Relaxed point defects in LiTe2Cu2SCs3 (Cmcm)

Each is one defect in a periodic cell, named by the atoms that it adds and removes. Nearby atoms may have rearranged, and its site needn't be the most stable one. Unless it was free, the lattice is the bulk crystal's, which may come from another functional.

Ni in place of one Cu atom (Cs18Cu11Li6NiS6Te12, atomic moments summing to 0.9 μB), loosely relaxed in r2SCAN:
54
Lattice="-8.4193 -8.0702 0 8.4193 -8.0702 0 0 0 16.143" pbc="T T T"
Li 0.003 -0.07 0.09
Te 0.003 -13.971 1.33
Te 2.831 -5.919 1.349
Te -2.827 -5.919 1.35
Cs -5.604 -10.2 1.583
Cs 0.002 -10.188 1.61
Cs 5.61 -10.198 1.584
Ni 0.005 -15.962 2.754
Cu -2.822 -7.889 2.779
Cu 2.826 -7.889 2.778
S -2.809 -9.634 4.039
S 2.813 -9.634 4.039
Cs 0.002 -5.387 4.018
S 0.004 -1.53 4.019
Cs -2.794 -13.425 4.054
Cs 2.798 -13.424 4.056
Cu 0.002 -15.914 5.277
Cu -2.805 -7.885 5.294
Cu 2.809 -7.886 5.294
Cs -5.615 -10.19 6.473
Cs 0.001 -10.193 6.469
Cs 5.619 -10.189 6.472
Te -0.001 -13.969 6.748
Te -2.799 -5.911 6.716
Te 2.8 -5.912 6.716
Li -2.798 -8.063 8.076
Li 2.799 -8.064 8.075
Li 0.001 -0.003 8.062
Te -2.809 -10.223 9.422
Te 2.814 -10.225 9.42
Te 0 -2.152 9.424
Cs -5.615 -5.946 9.674
Cs 0.001 -5.937 9.683
Cs 5.617 -5.945 9.673
Cu 2.811 -8.256 10.849
Cu 0 -0.18 10.85
Cu -2.809 -8.255 10.85
S 0 -14.569 12.101
Cs 0.001 -10.809 12.099
S -2.806 -6.51 12.11
S 2.807 -6.51 12.108
Cs -2.806 -2.732 12.105
Cs 2.808 -2.731 12.105
Cu -2.8 -8.26 13.363
Cu 2.802 -8.26 13.362
Cu 0.001 -0.17 13.368
Cs -5.628 -5.958 14.524
Cs 5.631 -5.959 14.523
Cs 0.001 -5.947 14.54
Te -2.797 -10.232 14.788
Te 2.802 -10.232 14.786
Te 0 -2.158 14.765
Li -2.809 -8.072 16.136
Li 2.812 -8.072 16.135

Ni in place of one Cu atom (Cs36Cu23Li12NiS12Te24, charge +1, atomic moments summing to 1.7 μB), relaxed in r2SCAN:
108
Lattice="0 16.1404 0 0 0 -16.143 -16.8387 0 0" pbc="T T T"
Te -11.256 2.158 -14.791
Te -5.584 2.158 -14.792
Te -0.005 2.155 -14.772
Te -14.042 10.22 -14.788
Te -8.419 10.228 -14.793
Te -2.796 10.222 -14.788
Cs -13.958 13.977 -14.597
Cs -2.88 13.979 -14.596
Cs -11.215 5.952 -14.546
Cs -5.624 5.952 -14.546
Cs 0 6.017 -14.534
Cs -8.419 14.013 -14.534
Ni -16.828 0.218 -13.359
Cu -11.243 0.186 -13.366
Cu -5.594 0.187 -13.366
Cu -14.033 8.25 -13.365
Cu -8.419 8.258 -13.366
Cu -2.805 8.251 -13.365
Cs -8.419 2.724 -12.111
Cs -13.968 2.785 -12.077
Cs -2.869 2.784 -12.078
S -14.038 6.505 -12.106
S -8.419 6.513 -12.108
S -2.801 6.506 -12.107
Cs 0 10.743 -12.112
Cs -11.219 10.794 -12.106
Cs -5.619 10.794 -12.106
S -16.837 14.624 -12.146
S -11.242 14.58 -12.108
S -5.595 14.581 -12.109
Cu -0.002 0.241 -10.891
Cu -14.036 8.254 -10.85
Cu -2.801 8.254 -10.851
Cu -11.228 0.186 -10.848
Cu -5.611 0.186 -10.849
Cu -8.419 8.257 -10.849
Cs -11.213 5.953 -9.666
Cs -5.624 5.953 -9.666
Cs 0 5.984 -9.668
Cs -13.979 13.998 -9.652
Cs -8.42 14.016 -9.676
Cs -2.859 14.001 -9.649
Te -11.217 2.154 -9.417
Te -5.62 2.155 -9.419
Te -0.001 2.17 -9.441
Te -14.043 10.227 -9.431
Te -8.419 10.227 -9.421
Te -2.795 10.227 -9.431
Li -11.215 0 -8.069
Li -5.624 0.001 -8.069
Li 0 0.021 -8.054
Li -14.028 8.075 -8.071
Li -8.419 8.071 -8.07
Li -2.811 8.075 -8.071
Te -14.04 5.914 -6.724
Te -8.419 5.912 -6.721
Te -2.799 5.914 -6.724
Te -11.229 13.985 -6.72
Te -5.611 13.985 -6.722
Te -0.001 13.99 -6.739
Cs -14.009 2.124 -6.451
Cs -8.419 2.124 -6.464
Cs -11.221 10.194 -6.468
Cs -5.617 10.194 -6.468
Cs 0 10.189 -6.464
Cs -2.83 2.124 -6.448
Cu -14.036 7.88 -5.294
Cu -8.42 7.882 -5.294
Cu -2.803 7.88 -5.294
Cu 0.001 15.944 -5.288
Cu -11.234 15.955 -5.294
Cu -5.605 15.954 -5.294
S 0.001 1.548 -4.029
S -11.234 1.561 -4.036
S -5.604 1.562 -4.038
Cs -11.225 5.346 -4.037
Cs -5.614 5.346 -4.037
Cs 0 5.35 -4.039
S -14.031 9.622 -4.033
S -8.42 9.626 -4.036
S -2.807 9.622 -4.033
Cs -14.025 13.405 -4.047
Cs -8.419 13.414 -4.042
Cs -2.814 13.406 -4.045
Cu -14.038 7.876 -2.777
Cu -8.42 7.882 -2.777
Cu -2.8 7.876 -2.777
Cu 0 15.941 -2.778
Cu -11.228 15.955 -2.78
Cu -5.61 15.956 -2.78
Cs -13.994 2.12 -1.653
Cs -2.843 2.12 -1.65
Cs -8.419 2.126 -1.608
Cs -11.219 10.192 -1.608
Cs -5.619 10.192 -1.607
Cs 0 10.172 -1.611
Te -8.419 5.912 -1.351
Te -11.216 13.985 -1.356
Te -5.622 13.986 -1.357
Te -14.046 5.908 -1.347
Te -2.793 5.909 -1.347
Te -16.837 13.97 -1.349
Li -11.202 0.006 -0.006
Li -5.637 0.006 -0.007
Li -14.023 8.07 -0.003
Li -8.419 8.071 -0.001
Li -2.816 8.071 -0.003
Li -16.83 16.113 -0.002

Ni in place of one Cu atom (Cs36Cu23Li12NiS12Te24, charge -1), relaxed in r2SCAN:
108
Lattice="0 16.1404 0 0 0 -16.143 -16.8387 0 0" pbc="T T T"
Li -14.058 8.065 -16.129
Li -8.419 8.066 -16.136
Li -2.781 8.065 -16.129
Li -11.269 16.131 -16.133
Li -5.569 16.131 -16.133
Li -16.836 15.962 -15.893
Te -11.181 2.146 -14.787
Te -5.659 2.146 -14.787
Te 0 2.117 -14.795
Te -14.017 10.235 -14.789
Te -8.419 10.23 -14.788
Te -2.821 10.236 -14.789
Cs -11.251 5.92 -14.523
Cs -5.589 5.92 -14.523
Cs 0 5.853 -14.54
Cs -8.419 14.033 -14.55
Cs -14.105 14.087 -14.446
Cs -2.731 14.089 -14.446
Ni 0 0.125 -13.364
Cu -11.189 0.176 -13.36
Cu -5.649 0.176 -13.36
Cu -14.038 8.264 -13.365
Cu -8.419 8.256 -13.365
Cu -2.8 8.264 -13.365
Cs -14.125 2.51 -12.156
Cs -2.714 2.51 -12.155
Cs -8.42 2.723 -12.092
S -14.027 6.518 -12.105
S -8.419 6.508 -12.108
S -2.812 6.518 -12.105
Cs -11.236 10.824 -12.11
Cs -5.602 10.824 -12.11
Cs 0 10.875 -12.117
S -11.196 14.572 -12.099
S -5.642 14.572 -12.099
S 0.001 14.575 -12.086
Cu 0.001 0.234 -10.884
Cu -8.419 8.256 -10.851
Cu -11.206 0.179 -10.845
Cu -5.632 0.179 -10.845
Cu -14.036 8.267 -10.849
Cu -2.803 8.267 -10.85
Cs -11.251 5.92 -9.697
Cs -5.588 5.92 -9.696
Cs 0 5.902 -9.71
Cs -8.419 14.022 -9.671
Cs -14.087 14.055 -9.725
Cs -2.752 14.055 -9.725
Te -11.225 2.148 -9.418
Te -5.614 2.148 -9.418
Te -14.03 10.235 -9.418
Te -8.42 10.23 -9.427
Te -2.809 10.235 -9.418
Te 0 2.16 -9.347
Li -14.051 8.062 -8.081
Li -8.419 8.066 -8.08
Li -2.788 8.063 -8.081
Li -11.251 16.131 -8.074
Li -5.588 16.131 -8.074
Li 0 16.077 -8.128
Te -14.037 5.912 -6.713
Te -8.419 5.912 -6.723
Te -2.802 5.912 -6.713
Te -11.225 13.984 -6.717
Te -5.613 13.984 -6.717
Te 0 13.973 -6.691
Cs -14.062 2.102 -6.457
Cs -8.42 2.114 -6.474
Cs -2.776 2.102 -6.457
Cs -11.232 10.206 -6.473
Cs -5.606 10.206 -6.473
Cs 0 10.202 -6.469
Cu -14.029 7.889 -5.294
Cu -8.42 7.884 -5.294
Cu -2.81 7.889 -5.294
Cu -11.216 15.958 -5.293
Cu -5.623 15.958 -5.293
Cu 0.001 15.952 -5.271
S -11.22 1.566 -4.038
S -5.62 1.566 -4.038
S 0.001 1.557 -4.011
Cs -11.231 5.313 -4.032
Cs -5.608 5.313 -4.032
Cs 0 5.303 -4.025
S -14.021 9.641 -4.041
S -8.42 9.631 -4.035
S -2.818 9.641 -4.041
Cs -14.037 13.436 -4.015
Cs -8.419 13.421 -4.039
Cs -2.801 13.437 -4.014
Cu -14.019 7.896 -2.778
Cu -8.42 7.884 -2.775
Cu -2.821 7.897 -2.778
Cu -11.215 15.963 -2.776
Cu -5.624 15.963 -2.776
Cu -16.836 15.954 -2.736
Cs -8.419 2.105 -1.597
Cs -11.234 10.208 -1.59
Cs -5.604 10.208 -1.59
Cs 0 10.183 -1.584
Cs -14.108 2.093 -1.512
Cs -2.729 2.092 -1.512
Te -14.023 5.921 -1.359
Te -2.816 5.92 -1.36
Te -11.206 13.99 -1.352
Te -5.633 13.99 -1.352
Te 0.001 13.952 -1.358
Te -8.42 5.911 -1.349
